Relaxed structures: Pm-3m ScPd3(100) on P63/mmc MnAs(10-10)

4 cells of ScPd3(100) on 3 of MnAs(10-10), with [011] along [0001]; the film is strained by +1.4% and −0.1% in the plane and −0.6% along its normal. The learned potential PET-MAD placed the film on the substrate, for up to three pairs of terminations. DFT then relaxed up to 6 Å on each side of the interface, with the rest of the substrate held and the rest of the film rigid, and the same atoms of each slab alone.

The interface (24 As, 24 Mn, 36 Pd and 12 Sc atoms), relaxed in r2SCAN+rVV10:
96
Lattice="0 5.6858 0 -11.208 0 0 0 0 38.4" pbc="T T F"
As -7.472 1.421 7.572
As -3.736 1.421 7.572
As 0 1.421 7.572
Mn -9.34 0 8.651
Mn -5.604 0 8.651
Mn -1.868 0 8.651
Mn -9.34 2.843 8.651
Mn -5.604 2.843 8.651
Mn -1.868 2.843 8.651
As -7.472 4.264 9.729
As -3.736 4.264 9.729
As 0 4.264 9.729
As -9.34 1.421 10.808
As -5.604 1.421 10.808
As -1.868 1.421 10.808
Mn -7.472 0 11.886
Mn -3.736 0 11.886
Mn 0 0 11.886
Mn -7.472 2.843 11.886
Mn -3.736 2.843 11.886
Mn 0 2.843 11.886
As -9.34 4.264 12.965
As -5.604 4.264 12.965
As -1.868 4.264 12.965
As -7.472 1.421 14.043
As -3.736 1.421 14.043
As 0 1.421 14.043
Mn -9.344 0.004 15.087
Mn -5.584 0.004 15.144
Mn -1.885 0.004 15.149
Mn -9.344 2.841 15.082
Mn -5.583 2.841 15.14
Mn -1.886 2.841 15.145
As -11.199 4.263 16.133
As -7.481 4.262 16.111
As -3.737 4.264 16.262
As -9.344 1.427 17.226
As -5.605 1.428 17.33
As -1.867 1.427 17.339
Mn -7.537 2.854 18.232
Mn -7.533 5.68 18.214
Mn -11.137 2.854 18.273
Mn -11.141 5.681 18.257
Mn -3.748 0.003 18.493
Mn -3.748 2.846 18.506
As -1.702 4.276 19.307
As -9.31 4.287 19.429
As -5.833 4.278 19.4
Pd -10.687 0.09 20.932
Pd -7.792 0.074 20.915
Pd -10.698 2.838 20.943
Pd -7.783 2.857 20.922
Pd -4.985 0.104 21.051
Pd -2.279 0.11 21.05
Pd -4.982 2.802 21.073
Pd -2.283 2.798 21.077
Pd -9.231 1.463 22.898
Sc -9.234 4.309 22.911
Pd -0.808 4.306 22.946
Pd -3.633 1.448 23.041
Sc -6.45 1.456 23.017
Sc -0.821 1.454 23.039
Pd -6.457 4.306 22.953
Sc -3.631 4.304 22.998
Pd -10.625 0.034 24.905
Pd -7.849 0.035 24.905
Pd -5.048 0.029 24.938
Pd -2.221 0.027 24.939
Pd -10.626 2.887 24.903
Pd -7.848 2.886 24.903
Pd -5.047 2.888 24.932
Pd -2.221 2.889 24.933
Pd -9.238 1.461 26.888
Sc -6.436 1.458 26.864
Pd -3.634 1.461 26.888
Sc -0.832 1.458 26.864
Sc -9.238 4.3 26.864
Pd -6.436 4.304 26.888
Sc -3.634 4.3 26.864
Pd -0.832 4.304 26.888
Pd -10.638 0.039 28.869
Pd -7.838 0.037 28.868
Pd -5.034 0.039 28.869
Pd -2.234 0.037 28.868
Pd -10.64 2.88 28.868
Pd -7.836 2.881 28.869
Pd -5.036 2.88 28.868
Pd -2.232 2.881 28.869
Pd -9.238 1.46 30.771
Sc -6.433 1.459 30.767
Pd -3.634 1.46 30.771
Sc -0.829 1.459 30.767
Sc -9.235 4.302 30.767
Pd -6.436 4.303 30.771
Sc -3.631 4.302 30.767
Pd -0.832 4.303 30.771

The strained slab of Pm-3m ScPd3(100) alone (36 Pd and 12 Sc atoms), relaxed in r2SCAN+rVV10:
48
Lattice="0 5.6858 0 -11.208 0 0 0 0 23.04" pbc="T T F"
Pd -10.644 0.041 6.667
Pd -7.842 0.041 6.667
Pd -5.04 0.041 6.667
Pd -2.238 0.041 6.667
Pd -10.644 2.884 6.667
Pd -7.842 2.884 6.667
Pd -5.04 2.884 6.667
Pd -2.238 2.884 6.667
Pd -9.243 1.462 8.58
Sc -6.441 1.462 8.554
Pd -3.639 1.462 8.58
Sc -0.837 1.462 8.554
Sc -9.243 4.305 8.554
Pd -6.441 4.305 8.58
Sc -3.639 4.305 8.554
Pd -0.837 4.305 8.58
Pd -10.644 0.041 10.529
Pd -7.842 0.041 10.529
Pd -5.04 0.041 10.529
Pd -2.239 0.041 10.529
Pd -10.645 2.884 10.529
Pd -7.842 2.884 10.529
Pd -5.04 2.884 10.529
Pd -2.238 2.884 10.529
Pd -9.243 1.464 12.478
Sc -6.441 1.46 12.454
Pd -3.639 1.464 12.478
Sc -0.837 1.46 12.454
Sc -9.243 4.303 12.454
Pd -6.441 4.306 12.478
Sc -3.639 4.303 12.454
Pd -0.838 4.306 12.478
Pd -10.643 0.041 14.459
Pd -7.843 0.04 14.459
Pd -5.039 0.041 14.459
Pd -2.239 0.04 14.459
Pd -10.645 2.883 14.459
Pd -7.841 2.884 14.459
Pd -5.041 2.883 14.459
Pd -2.237 2.884 14.459
Pd -9.243 1.463 16.361
Sc -6.438 1.462 16.357
Pd -3.639 1.463 16.361
Sc -0.834 1.462 16.357
Sc -9.24 4.305 16.357
Pd -6.441 4.306 16.361
Sc -3.636 4.305 16.357
Pd -0.837 4.306 16.361

The interface (24 As, 24 Mn, 36 Pd and 12 Sc atoms), relaxed in r2SCAN+rVV10:
96
Lattice="0 5.6858 0 -11.208 0 0 0 0 38.4" pbc="T T F"
As -7.472 1.421 7.485
As -3.736 1.421 7.485
As 0 1.421 7.485
Mn -9.34 0 8.563
Mn -5.604 0 8.563
Mn -1.868 0 8.563
Mn -9.34 2.843 8.563
Mn -5.604 2.843 8.563
Mn -1.868 2.843 8.563
As -7.472 4.264 9.642
As -3.736 4.264 9.642
As 0 4.264 9.642
As -9.34 1.421 10.72
As -5.604 1.421 10.72
As -1.868 1.421 10.72
Mn -7.472 0 11.799
Mn -3.736 0 11.799
Mn 0 0 11.799
Mn -7.472 2.843 11.799
Mn -3.736 2.843 11.799
Mn 0 2.843 11.799
As -9.34 4.264 12.877
As -5.604 4.264 12.877
As -1.868 4.264 12.877
As -7.472 1.421 13.956
As -3.736 1.421 13.956
As 0 1.421 13.956
Mn -5.623 0.017 15.028
Mn -1.849 0.016 15.027
Mn -9.338 2.83 15.032
Mn -5.596 2.853 15.02
Mn -1.878 2.851 15.016
Mn -9.34 5.679 15.039
As -3.736 4.341 16.036
As -7.469 4.221 16.083
As -0.004 4.207 16.076
As -9.34 1.454 17.215
As -5.6 1.473 17.194
As -1.872 1.476 17.191
Mn -7.409 0.013 18.129
Mn -0.067 0.011 18.1
Mn -3.729 2.906 18.108
Mn -3.738 0.069 18.233
Mn -11.199 2.852 18.376
Mn -7.483 2.856 18.365
As -9.349 4.484 19.135
As -5.532 4.264 19.296
As -1.933 4.295 19.329
Pd -3.652 0.098 21.008
Pd -6.514 2.929 21.141
Pd -0.833 2.932 21.127
Pd -9.256 0.115 21.16
Sc -6.485 0.171 21.299
Sc -0.834 0.171 21.298
Sc -9.269 2.9 21.318
Sc -3.676 2.927 21.266
Pd -10.677 1.541 23.121
Pd -7.863 1.536 23.127
Pd -5.046 1.519 23.084
Pd -2.28 1.524 23.086
Pd -10.672 4.384 23.126
Pd -7.864 4.382 23.134
Pd -5.058 4.376 23.093
Pd -2.27 4.377 23.094
Pd -9.271 0.13 25.085
Sc -6.463 0.109 25.145
Pd -3.664 0.117 25.073
Sc -0.867 0.109 25.144
Pd -6.452 2.947 25.07
Sc -9.269 2.966 25.149
Sc -3.664 2.966 25.139
Pd -0.874 2.95 25.07
Pd -10.67 1.537 27.034
Pd -7.867 1.538 27.034
Pd -5.066 1.537 27.034
Pd -2.264 1.538 27.034
Pd -10.669 4.381 27.034
Pd -7.868 4.38 27.034
Pd -5.066 4.381 27.034
Pd -2.264 4.38 27.034
Pd -9.268 0.117 28.979
Pd -3.663 0.117 28.979
Pd -6.466 2.96 28.979
Pd -0.862 2.96 28.979
Sc -6.464 0.117 29.054
Sc -0.86 0.117 29.054
Sc -9.266 2.96 29.054
Sc -3.662 2.96 29.054
Pd -10.668 1.538 30.892
Pd -7.866 1.539 30.892
Pd -5.064 1.538 30.892
Pd -2.262 1.539 30.892
Pd -10.668 4.382 30.892
Pd -7.867 4.381 30.892
Pd -5.064 4.382 30.892
Pd -2.263 4.381 30.892

The strained slab of Pm-3m ScPd3(100) alone (36 Pd and 12 Sc atoms), relaxed in r2SCAN+rVV10:
48
Lattice="0 5.6858 0 -11.208 0 0 0 0 23.04" pbc="T T F"
Pd -9.279 0.205 6.664
Pd -3.675 0.205 6.664
Pd -6.477 3.048 6.664
Pd -0.873 3.048 6.664
Sc -6.477 0.204 6.763
Sc -0.873 0.204 6.763
Sc -9.279 3.047 6.763
Sc -3.675 3.047 6.763
Pd -10.68 1.626 8.573
Pd -7.878 1.626 8.573
Pd -5.076 1.626 8.573
Pd -2.274 1.626 8.573
Pd -10.68 4.469 8.573
Pd -7.878 4.469 8.573
Pd -5.076 4.469 8.573
Pd -2.274 4.469 8.573
Pd -9.279 0.205 10.556
Sc -6.477 0.204 10.593
Pd -3.675 0.205 10.556
Sc -0.873 0.204 10.593
Sc -9.279 3.047 10.593
Pd -6.477 3.047 10.556
Sc -3.675 3.047 10.593
Pd -0.873 3.047 10.556
Pd -10.68 1.625 12.503
Pd -7.878 1.627 12.504
Pd -5.076 1.625 12.503
Pd -2.274 1.627 12.504
Pd -10.68 4.47 12.504
Pd -7.878 4.468 12.503
Pd -5.076 4.47 12.504
Pd -2.274 4.468 12.503
Pd -9.278 0.205 14.449
Pd -3.674 0.205 14.449
Pd -6.476 3.048 14.449
Pd -0.872 3.048 14.449
Sc -6.475 0.206 14.524
Sc -0.871 0.206 14.524
Sc -9.277 3.049 14.524
Sc -3.672 3.049 14.524
Pd -10.679 1.626 16.361
Pd -7.876 1.627 16.362
Pd -5.075 1.626 16.361
Pd -2.272 1.627 16.362
Pd -10.678 4.47 16.362
Pd -7.877 4.469 16.361
Pd -5.074 4.47 16.362
Pd -2.273 4.469 16.361
